Relaxed structures: BiOI on BiOBr

In the stack, the two sheets are strained by up to about 3% to share a cell.

The stack (Bi20Br10I10O20), relaxed in r2SCAN+rVV10:
60
Lattice="8.8151 0 0 0 8.8151 0 0 0 29.4833" pbc="T T F"
Br 4.407 0.001 7.036
Br 0.883 1.762 7.035
Br 6.17 3.525 7.035
Br 2.645 5.291 7.035
Br 7.932 7.053 7.035
Bi 7.053 0.881 8.609
Bi 3.527 2.645 8.609
Bi 0 4.408 8.611
Bi 5.289 6.169 8.609
Bi 1.762 7.934 8.609
O 0 0 9.85
O 5.288 1.763 9.85
O 7.933 2.642 9.847
O 1.765 3.525 9.849
O 4.406 4.408 9.85
O 7.051 5.291 9.846
O 0.884 6.172 9.848
O 2.644 0.881 9.851
O 3.526 7.052 9.851
O 6.17 7.934 9.85
Bi 4.408 0.001 11.087
Bi 0.881 1.763 11.089
Bi 6.171 3.526 11.092
Bi 2.645 5.289 11.088
Bi 7.933 7.052 11.09
Br 8.806 4.403 12.613
Br 7.052 0.894 12.663
Br 3.52 2.65 12.674
Br 5.307 6.168 12.661
Br 1.759 7.923 12.679
I 2.07 1.058 16.275
I 5.607 2.818 16.264
I 0.318 4.582 16.334
I 3.821 6.341 16.287
I 7.364 8.088 16.276
Bi 4.716 0.169 18.168
Bi 8.243 1.934 18.165
Bi 2.955 3.697 18.162
Bi 6.481 5.46 18.163
Bi 1.192 7.221 18.16
O 0.31 0.17 19.406
O 6.479 1.05 19.402
O 3.837 1.932 19.402
O 1.193 2.812 19.404
O 7.362 3.694 19.407
O 4.719 4.576 19.405
O 2.074 5.459 19.408
O 8.241 6.341 19.407
O 5.598 7.222 19.401
O 2.957 8.105 19.405
Bi 2.072 1.051 20.646
Bi 5.597 2.815 20.646
Bi 0.31 4.577 20.647
Bi 3.836 6.34 20.647
Bi 7.364 8.105 20.646
I 4.717 0.17 22.524
I 8.244 1.933 22.524
I 2.954 3.696 22.523
I 6.481 5.459 22.523
I 1.191 7.222 22.523
